Relaxed surfaces of ScTi2Ga4 (I4/mmm)

Miller indices refer to the conventional cell with roughly a = 6.6 Å, c = 5.4 Å. A slab's termination, or an adsorbate's site, needn't be the most stable one. Unless it was free, the lattice is the bulk crystal's, which may come from another functional.

A (101) slab (24 Ga, 6 Sc and 12 Ti atoms), relaxed in r2SCAN:
42
Lattice="6.5464 0 0 0 8.5465 0 0 0 25.8562" pbc="T T F"
Ga 1.282 1.082 7.515
Ga 5.264 1.082 7.515
Ga 1.991 5.355 7.515
Ga 4.556 5.355 7.515
Ti 3.273 2.836 7.641
Ti 0 7.109 7.641
Sc 0 3.574 8.585
Sc 3.273 7.847 8.585
Ti 0 0.144 9.785
Ti 3.273 4.417 9.785
Ga 1.955 2.053 9.965
Ga 4.591 2.053 9.965
Ga 1.318 6.326 9.965
Ga 5.229 6.326 9.965
Ga 1.98 0.036 11.642
Ga 4.566 0.036 11.642
Ga 1.293 4.309 11.642
Ga 5.254 4.309 11.642
Ti 0 1.909 11.903
Ti 3.273 6.182 11.903
Sc 3.273 2.791 12.928
Sc 0 7.064 12.928
Ti 0 3.674 13.954
Ti 3.273 7.947 13.954
Ga 1.293 1.273 14.214
Ga 5.254 1.273 14.214
Ga 1.98 5.546 14.214
Ga 4.566 5.546 14.214
Ga 1.955 3.529 15.892
Ga 4.591 3.529 15.892
Ga 1.318 7.802 15.892
Ga 5.229 7.802 15.892
Ti 3.273 1.165 16.071
Ti 0 5.438 16.071
Sc 0 2.008 17.271
Sc 3.273 6.281 17.271
Ti 3.273 2.746 18.216
Ti 0 7.019 18.216
Ga 1.991 0.227 18.341
Ga 4.556 0.227 18.341
Ga 1.282 4.5 18.341
Ga 5.264 4.5 18.341

A (112) slab (40 Ga, 10 Sc and 20 Ti atoms), relaxed in r2SCAN:
70
Lattice="9.258 0 0 0 10.7656 0 0 0 26.224" pbc="T T F"
Ga 4.629 4.599 7.736
Ga 4.629 9.982 7.736
Ti 2.3 0.242 8.438
Ti 6.958 0.242 8.438
Ti 2.3 5.625 8.438
Ti 6.958 5.625 8.438
Ga 2.742 2.996 8.453
Ga 6.516 2.996 8.453
Ga 2.742 8.379 8.453
Ga 6.516 8.379 8.453
Sc 0 2.947 8.756
Sc 0 8.33 8.756
Ga 4.629 1.353 9.354
Ga 4.629 6.736 9.354
Ga 0 0.387 9.752
Ga 0 5.77 9.752
Sc 4.629 4.232 10.738
Sc 4.629 9.615 10.738
Ti 2.3 1.537 10.756
Ti 6.957 1.537 10.756
Ga 1.848 4.239 10.773
Ga 7.41 4.239 10.773
Ti 2.3 6.92 10.756
Ti 6.957 6.92 10.756
Ga 1.848 9.622 10.773
Ga 7.41 9.622 10.773
Ga 0 2.643 11.756
Ga 0 8.025 11.756
Ga 4.629 1.79 12.14
Ga 4.629 7.173 12.14
Sc 0 0.225 13.112
Ga 2.794 0.225 13.112
Ga 6.464 0.225 13.112
Ti 2.341 2.917 13.112
Ti 6.917 2.917 13.112
Sc 0 5.608 13.112
Ga 2.794 5.608 13.112
Ga 6.464 5.608 13.112
Ti 2.341 8.3 13.112
Ti 6.917 8.3 13.112
Ga 4.629 4.043 14.084
Ga 4.629 9.426 14.084
Ga 0 3.191 14.468
Ga 0 8.574 14.468
Ga 1.848 1.595 15.451
Sc 4.629 1.602 15.486
Ga 7.41 1.595 15.451
Ti 2.3 4.296 15.468
Ti 6.957 4.296 15.468
Ga 1.848 6.978 15.451
Sc 4.629 6.985 15.486
Ga 7.41 6.978 15.451
Ti 2.3 9.679 15.468
Ti 6.957 9.679 15.468
Ga 0 0.064 16.472
Ga 0 5.447 16.472
Ga 4.629 4.48 16.87
Ga 4.629 9.863 16.87
Sc 0 2.886 17.468
Sc 0 8.269 17.468
Ti 2.3 0.209 17.786
Ti 6.958 0.209 17.786
Ga 2.742 2.837 17.771
Ga 6.516 2.837 17.771
Ti 2.3 5.592 17.786
Ti 6.958 5.592 17.786
Ga 2.742 8.22 17.771
Ga 6.516 8.22 17.771
Ga 4.629 1.234 18.488
Ga 4.629 6.617 18.488

A (001) slab (16 Ga, 4 Sc and 8 Ti atoms), relaxed in r2SCAN with the first 14 atoms held:
28
Lattice="6.5464 0 0 0 6.5464 0 0 0 24.5151" pbc="T T F"
Ti 3.273 0 10.197
Ti 0 3.273 10.197
Ga 1.298 1.298 11.571
Ga 5.248 1.298 11.571
Sc 3.273 3.273 11.571
Ga 1.298 5.248 11.571
Ga 5.248 5.248 11.571
Ti 3.273 0 12.944
Ti 0 3.273 12.944
Sc 0 0 14.318
Ga 1.975 1.975 14.318
Ga 4.572 1.975 14.318
Ga 1.975 4.572 14.318
Ga 4.572 4.572 14.318
Ti 3.273 0 7.664
Ti 0 3.273 7.664
Ga 1.96 1.96 8.821
Ga 4.586 1.96 8.821
Ga 1.96 4.586 8.821
Ga 4.586 4.586 8.821
Sc 0 0 8.959
Ti 3.273 0 15.796
Ti 0 3.273 15.796
Sc 3.273 3.273 16.732
Ga 1.278 1.278 16.919
Ga 5.269 1.278 16.919
Ga 1.278 5.269 16.919
Ga 5.269 5.269 16.919

A (110) slab (24 Ga, 6 Sc and 12 Ti atoms), relaxed in r2SCAN with the first 14 atoms held:
42
Lattice="5.4943 0 0 0 9.258 0 0 0 26.9508" pbc="T T F"
Ga 0 0 12.079
Ga 2.747 4.629 12.079
Ti 1.374 2.314 12.557
Ti 4.121 2.314 12.557
Ti 1.374 6.943 12.557
Ti 4.121 6.943 12.557
Ga 2.747 0 13.036
Ga 0 4.629 13.036
Sc 0 0 14.872
Ga 2.747 1.836 14.872
Ga 0 2.793 14.872
Sc 2.747 4.629 14.872
Ga 0 6.465 14.872
Ga 2.747 7.422 14.872
Ga 2.747 0 7.4
Ga 0 4.629 7.4
Ti 1.374 2.314 7.964
Ti 4.121 2.314 7.964
Ti 1.374 6.943 7.964
Ti 4.121 6.943 7.964
Ga 0 0 8.156
Ga 2.747 4.629 8.156
Ga 0 1.817 10.239
Ga 2.747 2.812 10.239
Ga 2.747 6.446 10.239
Ga 0 7.441 10.239
Sc 2.747 0 10.263
Sc 0 4.629 10.263
Ga 2.747 0 16.646
Ga 0 4.629 16.646
Ti 1.374 2.314 17.221
Ti 4.121 2.314 17.221
Ti 1.374 6.943 17.221
Ti 4.121 6.943 17.221
Ga 0 0 17.667
Ga 2.747 4.629 17.667
Sc 2.747 0 19.377
Sc 0 4.629 19.377
Ga 0 1.693 19.591
Ga 2.747 2.936 19.591
Ga 2.747 6.322 19.591
Ga 0 7.565 19.591
